Relaxed structures from a DFT study of In on Si's site at the C core of the basal 30° Shockley partial in SiC (P63mc)

They can include metastable forms and reference structures, such as a clean host or a free molecule. Learned potentials proposed many of the starting structures, and made any amorphous part.

The defect in the dipole's cell (C448InSi447, net moment 1 μB), relaxed in r2SCAN:
896
Lattice="19.1785 -20.1684 -0.681 18.2296 20.1684 0.7312 0 0 12.3107" pbc="T T T"
Si 20.821 -2.2 0.128
C 15.397 -0.341 0.079
Si 11.852 0.23 0.079
C 17.268 -17.957 0.193
Si 20.83 -17.33 0.198
C 20.9 -5.354 0.239
Si 19.109 -4.731 0.226
C 19.057 -2.837 0.152
C 24.434 -2.799 0.181
Si 15.497 -2.232 0.194
Si 26.21 -2.136 0.194
C 15.551 -15.436 0.286
C 20.884 -15.44 0.25
Si 19.11 -14.809 0.261
C 19.139 -12.914 0.291
C 24.499 -12.923 0.313
Si 15.584 -12.292 0.326
Si 20.923 -12.289 0.292
C 15.594 -10.409 0.326
C 20.932 -10.398 0.302
Si 17.371 -9.777 0.302
Si 22.713 -9.76 0.323
C 17.367 -7.886 0.284
C 22.707 -7.86 0.316
Si 15.588 -7.272 0.3
Si 20.92 -7.244 0.282
C 15.572 -5.391 0.273
Si 13.792 -4.783 0.326
Si 24.475 -4.694 0.275
C 13.761 -2.905 0.302
C 13.805 -12.907 0.365
C 10.256 -10.394 0.431
C 26.286 -10.399 0.382
Si 12.037 -9.781 0.378
Si 28.069 -9.763 0.448
C 12.034 -7.901 0.36
Si 10.253 -7.296 0.428
Si 26.285 -7.208 0.39
C 10.248 -5.427 0.44
C 26.282 -5.297 0.357
Si 10.25 -2.356 0.398
C 28.066 -7.851 0.475
Si 8.476 -4.795 0.512
Si 29.896 -4.696 0.542
C 31.674 -5.348 0.596
C 8.48 -2.917 0.56
C 29.941 -2.8 0.603
Si 8.637 0.246 0.649
C 3.217 -2.844 0.674
Si 4.994 -2.22 0.664
Si 31.754 -2.191 0.69
C 5.06 -0.325 0.768
C 31.88 -0.296 0.838
Si 3.315 0.315 0.787
Si 35.42 0.321 0.84
Si 30.142 0.344 0.91
C 3.42 2.206 0.877
Si 7.043 2.794 0.942
C 8.838 2.117 0.994
C 30.201 2.242 1.025
Si 33.738 2.845 0.962
C 7.086 4.69 0.996
Si 5.299 5.343 0.965
Si 7.109 7.865 1.039
Si 28.479 2.971 1.141
Si 10.695 5.3 1.115
Si 32.016 5.372 1.07
C 10.688 7.216 1.119
C 12.493 4.681 1.243
C 28.489 4.826 1.163
Si 26.709 5.419 1.24
C 26.707 7.296 1.233
Si 12.471 7.858 1.2
Si 28.487 7.901 1.174
C 12.463 9.759 1.212
Si 24.926 10.397 1.232
C 24.928 12.278 1.231
Si 12.473 12.926 1.246
C 24.998 2.253 1.313
Si 12.517 2.778 1.331
C 17.864 4.724 1.349
C 23.181 4.753 1.319
Si 16.075 5.347 1.315
Si 21.403 5.372 1.337
C 16.051 7.245 1.275
C 21.383 7.264 1.306
Si 17.827 7.875 1.299
Si 23.152 7.896 1.284
C 17.818 9.765 1.29
C 23.149 9.776 1.268
Si 14.248 10.392 1.258
Si 19.596 10.399 1.292
C 14.253 12.293 1.281
C 19.604 12.293 1.302
Si 17.828 12.916 1.31
Si 23.158 12.907 1.276
C 17.854 14.806 1.342
C 23.174 14.791 1.31
Si 16.082 15.439 1.34
Si 21.41 15.431 1.344
Si 25.074 0.353 1.433
C 14.334 2.182 1.407
C 19.704 2.215 1.419
Si 17.914 2.835 1.414
Si 23.223 2.865 1.367
C 16.133 17.335 1.402
Si 17.922 17.964 1.421
C 23.345 -0.297 1.52
Si 19.81 0.32 1.525
C 18.002 19.86 1.5
C 18.064 -0.325 1.562
Si 14.449 0.288 1.589
C 19.928 -17.958 1.723
Si 18.164 -17.329 1.741
C 16.405 -2.855 1.729
C 21.734 -2.823 1.689
Si 18.157 -2.214 1.68
Si 23.503 -2.181 1.685
C 12.66 -0.367 1.704
C 18.213 -15.44 1.794
Si 16.445 -14.807 1.825
Si 21.789 -14.813 1.798
C 21.817 -12.915 1.828
Si 18.251 -12.292 1.835
C 18.261 -10.405 1.84
Si 20.039 -9.769 1.838
C 14.698 -7.89 1.848
C 20.033 -7.873 1.823
Si 18.251 -7.257 1.816
C 18.231 -5.37 1.778
C 23.584 -5.333 1.817
Si 16.448 -4.748 1.792
Si 21.785 -4.718 1.772
C 27.208 -2.719 1.814
Si 12.837 -2.252 1.819
C 16.47 -12.915 1.856
Si 12.923 -12.279 1.915
Si 23.604 -12.291 1.85
C 12.928 -10.403 1.909
C 23.609 -10.394 1.867
Si 14.704 -9.779 1.868
Si 25.393 -9.756 1.912
C 25.388 -7.845 1.918
Si 12.915 -7.281 1.889
Si 23.598 -7.228 1.859
C 12.898 -5.4 1.877
Si 27.192 -4.651 1.902
Si 9.363 -9.78 1.98
C 9.361 -7.905 1.972
Si 7.589 -7.281 2.032
Si 28.966 -7.22 2.032
C 28.976 -5.315 2.05
Si 11.12 -4.778 1.963
C 11.078 -2.86 1.988
C 7.597 -5.405 2.06
Si 5.837 -4.752 2.116
Si 7.659 -2.262 2.141
Si 29.053 -2.158 2.143
Si 32.582 -4.72 2.16
C 5.872 -2.857 2.178
C 32.633 -2.824 2.228
Si 2.346 -2.208 2.224
C 7.803 -0.369 2.232
Si 34.432 -2.2 2.268
C 2.415 -0.312 2.304
Si 0.663 0.32 2.322
Si 6.012 0.29 2.297
Si 27.636 0.55 2.346
C 34.521 -0.305 2.368
Si 32.762 0.329 2.403
C 6.119 2.178 2.449
Si 4.338 2.824 2.433
C 29.274 -0.292 2.455
C 32.844 2.219 2.496
C 4.391 4.716 2.488
Si 9.778 2.73 2.617
Si 31.091 2.86 2.566
C 9.788 4.649 2.621
C 31.124 4.749 2.615
Si 7.998 5.314 2.558
C 8.006 7.226 2.583
Si 9.791 7.854 2.648
C 27.619 2.369 2.704
Si 29.369 5.417 2.695
C 29.375 7.293 2.705
C 9.786 9.76 2.676
Si 11.568 10.398 2.741
Si 25.851 2.918 2.823
C 25.826 4.791 2.797
Si 13.393 5.329 2.784
Si 24.053 5.396 2.842
C 13.374 7.233 2.751
C 18.72 7.255 2.844
C 24.041 7.281 2.82
Si 15.153 7.866 2.803
Si 20.492 7.884 2.843
Si 25.816 7.901 2.778
C 15.143 9.76 2.803
C 20.485 9.77 2.83
C 25.814 9.775 2.762
Si 16.925 10.395 2.827
Si 22.261 10.402 2.812
C 11.569 12.305 2.77
C 16.932 12.292 2.843
C 22.268 12.29 2.817
Si 15.153 12.917 2.83
Si 20.495 12.915 2.843
C 11.604 2.133 2.876
C 22.356 2.23 2.925
Si 15.238 2.821 2.933
Si 20.576 2.847 2.945
C 15.189 4.712 2.854
C 20.526 4.736 2.887
Si 18.744 5.36 2.881
C 15.179 14.809 2.863
C 20.517 14.802 2.876
Si 18.749 15.436 2.892
C 26.055 -0.246 2.987
Si 22.45 0.336 3.04
C 17.038 2.204 2.963
C 18.795 17.33 2.951
C 15.415 -0.342 3.111
C 20.706 -0.312 3.083
Si 17.157 0.307 3.074
C 19.059 -2.837 3.232
Si 20.82 -2.199 3.207
C 17.268 -17.957 3.271
Si 20.833 -17.332 3.274
C 20.885 -15.441 3.327
Si 19.111 -14.81 3.338
C 15.569 -5.386 3.346
C 20.9 -5.355 3.318
Si 19.11 -4.732 3.305
C 13.755 -2.882 3.335
C 24.45 -2.786 3.258
Si 15.501 -2.231 3.252
Si 26.237 -2.116 3.278
Si 11.794 0.249 3.28
C 15.551 -15.436 3.363
C 13.806 -12.907 3.443
C 19.14 -12.915 3.369
C 24.497 -12.92 3.391
Si 15.585 -12.292 3.402
Si 20.924 -12.289 3.369
C 15.594 -10.409 3.401
C 20.932 -10.398 3.379
Si 17.37 -9.776 3.379
Si 22.713 -9.762 3.4
C 12.032 -7.903 3.438
C 17.365 -7.884 3.36
C 22.707 -7.861 3.393
Si 15.586 -7.269 3.376
Si 20.92 -7.245 3.36
C 26.284 -5.296 3.432
Si 13.79 -4.771 3.388
Si 24.481 -4.688 3.353
C 10.255 -10.394 3.51
C 26.287 -10.399 3.459
Si 12.036 -9.782 3.455
Si 28.07 -9.762 3.524
Si 10.253 -7.294 3.496
Si 26.285 -7.207 3.466
C 10.249 -5.424 3.509
C 28.067 -7.851 3.551
Si 8.478 -4.794 3.598
Si 29.894 -4.697 3.625
Si 10.234 -2.323 3.621
C 31.673 -5.348 3.674
C 8.477 -2.919 3.665
C 3.22 -2.843 3.747
C 29.937 -2.801 3.693
Si 4.998 -2.22 3.734
Si 31.749 -2.186 3.775
C 5.078 -0.325 3.811
Si 3.325 0.314 3.845
C 31.86 -0.293 3.934
Si 8.592 0.264 3.861
Si 35.422 0.321 3.919
Si 30.102 0.352 4.005
C 3.424 2.204 3.952
Si 7.033 2.807 4.025
Si 33.738 2.845 4.039
Si 5.296 5.347 4.043
C 8.81 2.142 4.085
C 30.204 2.24 4.109
C 7.079 4.7 4.074
Si 32.017 5.372 4.148
Si 7.109 7.865 4.116
C 10.219 -0.507 4.16
Si 28.473 2.927 4.228
C 28.485 4.802 4.245
Si 10.699 5.303 4.189
C 10.689 7.218 4.195
C 12.502 4.694 4.313
Si 26.711 5.414 4.318
C 26.708 7.293 4.31
Si 12.472 7.86 4.273
Si 28.486 7.903 4.253
C 12.464 9.76 4.288
C 23.149 9.776 4.345
Si 14.249 10.393 4.335
Si 24.926 10.398 4.309
C 24.929 12.28 4.308
Si 12.472 12.926 4.324
C 24.997 2.262 4.387
Si 12.539 2.799 4.401
Si 23.223 2.866 4.443
C 17.864 4.725 4.427
C 23.18 4.754 4.396
Si 16.075 5.349 4.393
Si 21.402 5.373 4.415
C 16.051 7.247 4.353
C 21.382 7.265 4.384
Si 17.827 7.876 4.376
Si 23.152 7.896 4.361
C 17.818 9.766 4.368
Si 19.596 10.399 4.37
C 14.253 12.294 4.358
C 19.604 12.293 4.381
Si 17.828 12.916 4.388
Si 23.159 12.908 4.352
C 17.854 14.806 4.421
C 23.175 14.792 4.384
Si 16.082 15.439 4.418
Si 21.41 15.432 4.419
Si 25.113 0.37 4.495
C 14.36 2.19 4.476
C 19.705 2.215 4.498
Si 17.916 2.835 4.494
C 16.133 17.334 4.48
Si 17.923 17.964 4.5
C 18.059 -0.323 4.636
C 23.364 -0.288 4.582
Si 14.55 0.293 4.636
Si 19.806 0.32 4.603
C 18.002 19.859 4.58
C 12.861 -0.375 4.698
C 19.932 -17.96 4.8
Si 18.166 -17.33 4.818
Si 21.787 -4.716 4.849
C 16.397 -2.851 4.801
C 21.737 -2.82 4.765
Si 18.153 -2.212 4.755
Si 23.508 -2.173 4.758
C 18.214 -15.441 4.872
Si 16.445 -14.807 4.903
Si 21.786 -14.809 4.876
C 16.47 -12.915 4.933
C 21.815 -12.912 4.906
Si 18.251 -12.292 4.913
Si 23.603 -12.29 4.928
C 18.26 -10.404 4.917
C 23.609 -10.393 4.945
Si 14.708 -9.783 4.946
Si 20.039 -9.769 4.915
C 14.707 -7.9 4.925
C 20.032 -7.873 4.901
Si 18.249 -7.256 4.893
Si 23.599 -7.228 4.935
C 12.93 -5.431 4.946
C 18.229 -5.368 4.855
C 23.585 -5.333 4.891
Si 16.444 -4.745 4.868
C 27.199 -2.729 4.895
Si 12.888 -2.268 4.878
Si 12.924 -12.278 4.993
C 12.929 -10.401 4.987
Si 25.392 -9.754 4.988
C 25.389 -7.843 4.995
Si 12.931 -7.296 4.963
Si 11.16 -4.84 5.031
Si 27.189 -4.655 4.98
C 11.176 -3.009 5.043
Si 9.365 -9.774 5.059
C 9.365 -7.893 5.05
Si 7.589 -7.279 5.11
Si 28.965 -7.221 5.109
C 7.592 -5.405 5.139
C 28.974 -5.318 5.128
Si 5.831 -4.755 5.194
Si 32.584 -4.722 5.236
Si 7.607 -2.248 5.218
Si 29.023 -2.146 5.222
C 5.847 -2.868 5.256
C 32.638 -2.827 5.304
Si 2.355 -2.208 5.302
Si 34.434 -2.2 5.345
C 7.619 -0.353 5.321
C 2.437 -0.312 5.38
C 34.527 -0.306 5.443
Si 0.674 0.318 5.399
Si 5.931 0.307 5.383
C 29.162 -0.262 5.516
Si 32.773 0.331 5.472
C 6.097 2.194 5.528
Si 4.33 2.835 5.512
C 32.848 2.22 5.574
Si 31.095 2.863 5.641
C 4.384 4.724 5.565
Si 7.999 5.318 5.634
Si 9.801 2.747 5.679
C 9.795 4.662 5.696
C 31.126 4.75 5.692
C 8.005 7.23 5.661
Si 9.79 7.859 5.725
C 27.59 2.373 5.777
Si 29.37 5.419 5.764
C 13.375 7.244 5.826
C 29.377 7.294 5.779
C 9.785 9.763 5.752
C 25.815 9.778 5.84
Si 11.569 10.398 5.819
C 11.569 12.305 5.848
C 10.258 -0.505 5.907
C 11.643 2.157 5.925
Si 25.836 2.928 5.898
C 15.188 4.717 5.933
C 25.82 4.797 5.876
Si 13.395 5.345 5.859
Si 24.049 5.4 5.92
C 18.72 7.255 5.922
C 24.041 7.284 5.898
Si 15.154 7.871 5.88
Si 20.492 7.884 5.921
Si 25.817 7.903 5.855
C 15.145 9.763 5.88
C 20.486 9.771 5.907
Si 16.926 10.396 5.905
Si 22.262 10.402 5.889
C 16.933 12.292 5.921
C 22.269 12.292 5.895
Si 15.154 12.917 5.908
Si 20.496 12.916 5.921
C 15.18 14.808 5.941
C 25.948 -0.284 6.044
C 17.038 2.207 6.044
C 22.36 2.23 6.003
Si 15.235 2.826 6.013
Si 20.577 2.847 6.023
C 20.526 4.736 5.965
Si 18.744 5.36 5.96
C 20.519 14.803 5.954
Si 18.751 15.437 5.97
C 18.799 17.332 6.029
Si 11.908 0.26 6.144
Si 22.459 0.336 6.109
Si 27.59 0.554 6.14
C 15.438 -0.335 6.2
C 20.71 -0.311 6.159
Si 17.168 0.31 6.162
C 17.268 -17.957 6.349
C 19.057 -2.835 6.309
C 24.433 -2.798 6.337
Si 15.507 -2.226 6.335
Si 20.821 -2.199 6.284
Si 26.209 -2.136 6.35
Si 20.833 -17.331 6.353
C 15.551 -15.436 6.442
C 20.885 -15.441 6.405
Si 19.111 -14.809 6.416
C 19.14 -12.914 6.446
Si 20.924 -12.289 6.447
C 17.366 -7.885 6.439
Si 20.92 -7.244 6.437
C 15.572 -5.388 6.425
C 20.9 -5.354 6.395
Si 19.109 -4.73 6.382
Si 24.474 -4.694 6.431
C 13.766 -2.896 6.413
C 13.805 -12.906 6.521
C 24.497 -12.921 6.468
Si 15.584 -12.291 6.481
Si 26.284 -12.296 6.511
C 15.593 -10.407 6.482
C 20.932 -10.398 6.457
C 26.285 -10.394 6.536
Si 12.037 -9.779 6.534
Si 17.371 -9.776 6.458
Si 22.714 -9.76 6.477
C 12.033 -7.897 6.516
C 22.707 -7.859 6.471
Si 15.588 -7.269 6.454
Si 26.285 -7.207 6.545
C 26.282 -5.296 6.512
Si 13.795 -4.773 6.461
Si 10.259 -2.306 6.511
C 10.257 -10.394 6.587
Si 28.069 -9.761 6.602
C 28.067 -7.85 6.63
Si 10.255 -7.286 6.581
C 10.254 -5.411 6.591
Si 8.483 -4.782 6.664
Si 29.896 -4.696 6.698
C 8.495 -2.902 6.709
C 31.674 -5.348 6.751
C 3.223 -2.843 6.83
C 29.941 -2.799 6.758
Si 5.002 -2.219 6.819
Si 31.754 -2.191 6.846
Si 8.681 0.264 6.764
C 5.079 -0.325 6.919
Si 3.326 0.314 6.942
C 31.88 -0.296 6.993
Si 35.42 0.321 6.996
C 3.424 2.205 7.032
Si 30.142 0.344 7.066
C 8.841 2.137 7.141
Si 7.045 2.799 7.091
Si 33.738 2.844 7.117
C 7.082 4.697 7.149
Si 5.297 5.345 7.118
C 30.201 2.242 7.181
Si 32.016 5.372 7.226
Si 28.479 2.971 7.297
C 28.489 4.826 7.319
Si 10.691 5.319 7.268
C 10.686 7.23 7.273
Si 28.487 7.902 7.33
C 12.499 4.723 7.383
Si 26.709 5.419 7.395
C 16.05 7.248 7.432
C 26.707 7.296 7.388
Si 12.472 7.862 7.353
Si 23.152 7.896 7.439
C 12.464 9.761 7.366
C 17.818 9.766 7.446
C 23.149 9.776 7.423
Si 14.249 10.394 7.413
Si 19.596 10.399 7.448
Si 24.926 10.398 7.387
C 14.254 12.294 7.436
C 24.928 12.28 7.386
Si 12.473 12.926 7.402
Si 23.159 12.909 7.431
C 24.997 2.253 7.469
Si 12.518 2.835 7.464
Si 23.222 2.865 7.523
C 17.862 4.726 7.506
C 23.181 4.753 7.475
Si 16.073 5.35 7.473
Si 21.402 5.372 7.494
C 21.382 7.264 7.462
Si 17.826 7.876 7.455
C 19.604 12.293 7.458
Si 17.828 12.916 7.465
C 17.853 14.806 7.498
C 23.176 14.793 7.466
Si 16.082 15.439 7.496
Si 21.411 15.432 7.499
C 12.803 -0.411 7.64
Si 25.073 0.353 7.589
C 14.336 2.195 7.555
C 19.705 2.216 7.577
Si 17.915 2.836 7.573
C 16.133 17.335 7.558
Si 17.922 17.964 7.577
C 18.061 -0.322 7.721
C 23.343 -0.297 7.678
Si 14.497 0.295 7.694
Si 19.808 0.32 7.684
C 18.001 19.86 7.655
C 21.732 -2.822 7.846
Si 18.154 -2.211 7.836
Si 23.502 -2.18 7.841
C 19.929 -17.958 7.878
Si 18.165 -17.329 7.896
C 18.214 -15.44 7.949
C 18.23 -5.368 7.933
Si 16.446 -4.744 7.946
Si 21.784 -4.717 7.928
C 16.399 -2.851 7.882
Si 12.864 -2.244 7.933
Si 16.445 -14.807 7.98
Si 21.789 -14.813 7.953
C 16.471 -12.915 8.011
C 21.817 -12.914 7.984
Si 18.251 -12.292 7.99
Si 23.603 -12.289 8.005
C 18.261 -10.404 7.995
C 23.609 -10.393 8.023
Si 14.703 -9.776 8.023
Si 20.039 -9.768 7.993
C 14.696 -7.885 8.003
C 20.033 -7.873 7.978
Si 12.915 -7.271 8.041
Si 18.25 -7.256 7.971
Si 23.598 -7.228 8.014
C 12.899 -5.384 8.024
C 23.583 -5.333 7.972
C 27.208 -2.719 7.969
Si 12.924 -12.278 8.071
C 12.928 -10.401 8.064
Si 9.364 -9.777 8.134
Si 25.392 -9.754 8.067
C 9.363 -7.901 8.124
C 25.388 -7.843 8.073
Si 11.121 -4.754 8.113
Si 27.192 -4.652 8.057
C 11.08 -2.808 8.134
Si 7.59 -7.279 8.184
Si 28.966 -7.22 8.187
C 7.6 -5.402 8.211
C 28.976 -5.314 8.205
Si 5.841 -4.748 8.271
Si 32.582 -4.72 8.315
C 5.883 -2.852 8.333
Si 7.675 -2.255 8.291
Si 29.052 -2.158 8.299
C 32.633 -2.824 8.384
Si 2.349 -2.207 8.378
Si 34.432 -2.2 8.424
C 7.848 -0.361 8.381
Si 6.029 0.293 8.448
C 2.419 -0.312 8.456
C 34.52 -0.306 8.523
Si 0.666 0.32 8.476
Si 27.635 0.55 8.501
C 29.274 -0.292 8.61
Si 32.762 0.329 8.558
C 6.124 2.181 8.602
Si 4.341 2.824 8.587
C 4.391 4.717 8.643
C 32.844 2.219 8.652
Si 31.091 2.86 8.722
Si 7.983 5.34 8.711
C 7.996 7.244 8.738
Si 9.756 2.797 8.756
C 9.759 4.7 8.773
C 31.124 4.749 8.77
Si 29.369 5.417 8.85
Si 9.787 7.861 8.804
C 9.785 9.765 8.832
C 27.619 2.369 8.859
Si 13.391 5.341 8.942
C 13.373 7.241 8.908
C 29.376 7.294 8.86
Si 25.817 7.902 8.933
C 25.815 9.776 8.917
Si 11.569 10.398 8.897
C 11.57 12.305 8.925
C 11.558 2.36 8.983
Si 25.851 2.918 8.978
C 15.184 4.713 9.012
C 20.525 4.736 9.044
C 25.826 4.791 8.952
Si 18.742 5.36 9.038
Si 24.053 5.397 8.998
C 18.719 7.255 9
C 24.042 7.282 8.975
Si 15.153 7.87 8.96
Si 20.492 7.884 8.999
C 15.144 9.763 8.958
C 20.485 9.771 8.985
Si 16.925 10.396 8.982
Si 22.261 10.402 8.967
C 16.932 12.293 8.998
C 22.268 12.291 8.972
Si 15.153 12.917 8.985
Si 20.495 12.915 8.998
C 15.179 14.81 9.018
C 20.518 14.803 9.031
Si 18.75 15.437 9.047
C 26.055 -0.246 9.143
C 17.031 2.204 9.12
C 22.355 2.23 9.081
Si 15.227 2.819 9.088
Si 20.575 2.847 9.102
C 18.796 17.331 9.105
C 20.701 -0.312 9.242
Si 17.146 0.308 9.236
Si 22.446 0.335 9.197
C 15.397 -0.338 9.272
In 11.716 0.247 9.34
C 17.268 -17.957 9.426
Si 20.833 -17.331 9.429
C 19.053 -2.836 9.39
C 24.45 -2.786 9.413
Si 15.494 -2.228 9.409
Si 20.817 -2.199 9.364
Si 26.237 -2.116 9.433
C 15.552 -15.436 9.518
C 20.885 -15.441 9.483
Si 19.111 -14.809 9.493
C 19.14 -12.915 9.524
C 24.495 -12.918 9.547
Si 20.924 -12.289 9.524
C 20.932 -10.398 9.535
Si 17.37 -9.775 9.534
C 17.365 -7.883 9.515
C 22.707 -7.861 9.549
Si 15.586 -7.267 9.532
Si 20.92 -7.244 9.516
C 15.568 -5.383 9.501
C 20.898 -5.354 9.474
Si 13.789 -4.766 9.54
Si 19.107 -4.731 9.461
Si 24.48 -4.688 9.508
C 13.747 -2.877 9.488
C 13.806 -12.906 9.598
Si 15.585 -12.291 9.557
Si 26.284 -12.297 9.592
C 15.594 -10.408 9.556
C 26.285 -10.395 9.617
Si 12.037 -9.779 9.609
Si 22.713 -9.761 9.556
C 12.035 -7.898 9.592
Si 10.255 -7.292 9.647
Si 26.285 -7.207 9.622
C 26.284 -5.296 9.588
C 10.256 -10.392 9.664
Si 28.069 -9.761 9.681
C 28.067 -7.85 9.708
C 10.252 -5.419 9.659
C 31.673 -5.348 9.83
Si 8.476 -4.801 9.754
Si 29.894 -4.698 9.78
C 8.469 -2.926 9.824
C 29.937 -2.802 9.848
Si 10.236 -2.354 9.815
C 3.222 -2.842 9.9
Si 5.001 -2.219 9.887
Si 31.749 -2.186 9.93
C 5.081 -0.323 9.959
Si 3.325 0.315 9.996
Si 8.554 0.291 10.045
C 31.86 -0.293 10.089
Si 35.422 0.321 10.073
C 3.425 2.205 10.106
Si 30.102 0.352 10.161
C 8.81 2.158 10.236
Si 7.027 2.817 10.18
Si 33.738 2.845 10.194
C 7.074 4.707 10.229
Si 5.293 5.35 10.199
C 30.204 2.24 10.265
Si 10.69 5.314 10.345
Si 32.017 5.373 10.302
Si 28.474 2.927 10.383
C 28.485 4.802 10.4
C 10.686 7.225 10.352
Si 12.471 7.86 10.433
Si 28.486 7.904 10.407
C 12.464 9.76 10.445
C 24.997 2.262 10.542
C 12.5 4.715 10.481
Si 26.711 5.414 10.473
C 16.049 7.246 10.51
C 21.383 7.265 10.539
C 26.708 7.294 10.465
Si 17.826 7.876 10.533
Si 23.152 7.896 10.516
C 17.817 9.766 10.523
C 23.149 9.776 10.5
Si 14.248 10.393 10.491
Si 19.596 10.399 10.526
Si 24.926 10.398 10.463
C 14.253 12.294 10.514
C 19.604 12.293 10.536
C 24.929 12.281 10.461
Si 12.473 12.926 10.48
Si 17.828 12.916 10.543
Si 23.159 12.909 10.506
C 23.176 14.793 10.537
C 10.051 -0.613 10.577
Si 25.113 0.37 10.65
C 14.328 2.179 10.627
Si 12.511 2.824 10.551
Si 17.91 2.833 10.65
Si 23.223 2.866 10.598
C 17.86 4.724 10.583
C 23.181 4.754 10.551
Si 16.071 5.347 10.55
Si 21.403 5.373 10.57
C 17.854 14.806 10.576
Si 16.082 15.439 10.573
Si 21.411 15.432 10.574
C 16.134 17.334 10.635
C 23.364 -0.288 10.737
C 19.7 2.214 10.655
Si 17.923 17.964 10.654
C 18.002 19.86 10.734
C 18.042 -0.323 10.801
Si 14.515 0.279 10.805
Si 19.797 0.319 10.762
C 21.737 -2.82 10.92
Si 18.145 -2.212 10.914
Si 23.508 -2.173 10.913
C 19.931 -17.959 10.955
Si 18.165 -17.33 10.973
C 18.214 -15.44 11.027
Si 21.785 -14.808 11.032
Si 18.248 -7.256 11.049
C 18.226 -5.368 11.012
C 23.584 -5.333 11.046
Si 16.44 -4.744 11.025
Si 21.786 -4.716 11.004
C 16.387 -2.849 10.963
C 12.878 -0.479 11.05
Si 16.445 -14.807 11.058
C 16.47 -12.914 11.088
C 21.814 -12.911 11.062
Si 12.924 -12.278 11.147
Si 18.251 -12.292 11.068
Si 23.603 -12.29 11.084
C 12.929 -10.401 11.141
C 18.26 -10.404 11.072
C 23.609 -10.393 11.102
Si 14.709 -9.783 11.101
Si 20.039 -9.769 11.071
Si 25.392 -9.754 11.146
C 14.709 -7.901 11.081
C 20.032 -7.873 11.056
Si 12.934 -7.296 11.12
Si 23.598 -7.228 11.091
C 12.934 -5.431 11.106
Si 27.19 -4.655 11.135
C 27.199 -2.729 11.05
Si 12.891 -2.319 11.072
Si 9.365 -9.774 11.212
C 9.365 -7.894 11.202
C 25.388 -7.843 11.151
Si 11.158 -4.861 11.195
C 11.174 -3.038 11.226
Si 7.588 -7.283 11.264
Si 28.965 -7.221 11.265
C 7.589 -5.41 11.293
C 28.974 -5.319 11.284
Si 5.828 -4.757 11.349
Si 32.584 -4.722 11.392
C 5.841 -2.869 11.413
Si 7.597 -2.25 11.38
Si 29.023 -2.146 11.377
C 32.638 -2.827 11.459
Si 2.354 -2.208 11.456
Si 34.434 -2.2 11.5
C 2.436 -0.312 11.532
C 7.584 -0.349 11.499
Si 5.905 0.313 11.544
C 34.527 -0.306 11.598
Si 0.672 0.318 11.553
Si 32.774 0.331 11.627
C 29.162 -0.262 11.671
C 6.093 2.197 11.684
C 32.848 2.22 11.729
Si 4.326 2.838 11.669
C 4.382 4.726 11.722
Si 9.792 2.742 11.841
Si 31.095 2.863 11.796
C 31.126 4.75 11.847
Si 7.998 5.317 11.79
C 8.005 7.228 11.815
C 27.59 2.373 11.933
C 9.792 4.656 11.853
Si 29.37 5.419 11.919
C 29.377 7.295 11.934
Si 9.79 7.857 11.883
C 9.785 9.762 11.91
C 25.821 4.797 12.031
Si 13.391 5.336 12.026
C 13.373 7.238 11.99
Si 15.153 7.868 12.038
Si 25.817 7.903 12.01
C 15.144 9.761 12.036
C 25.815 9.778 11.994
Si 11.569 10.397 11.975
Si 22.262 10.402 12.044
C 11.569 12.304 12.003
C 22.269 12.292 12.049
C 11.624 2.132 12.084
Si 25.836 2.929 12.053
C 15.184 4.708 12.09
C 20.527 4.735 12.12
Si 18.744 5.36 12.114
Si 24.05 5.4 12.075
C 18.72 7.255 12.077
C 24.041 7.284 12.053
Si 20.493 7.884 12.076
C 20.486 9.771 12.063
Si 16.925 10.395 12.06
C 16.932 12.292 12.076
Si 15.153 12.917 12.063
Si 20.496 12.916 12.075
C 15.18 14.808 12.096
C 20.519 14.803 12.108
Si 18.751 15.437 12.124
C 10.199 -0.554 12.154
C 25.949 -0.284 12.198
C 17.027 2.203 12.199
C 22.359 2.23 12.158
Si 15.221 2.814 12.166
Si 20.577 2.846 12.178
C 18.799 17.332 12.183
C 20.71 -0.312 12.313
Si 17.146 0.308 12.33
Si 22.459 0.335 12.263
Si 27.59 0.554 12.295
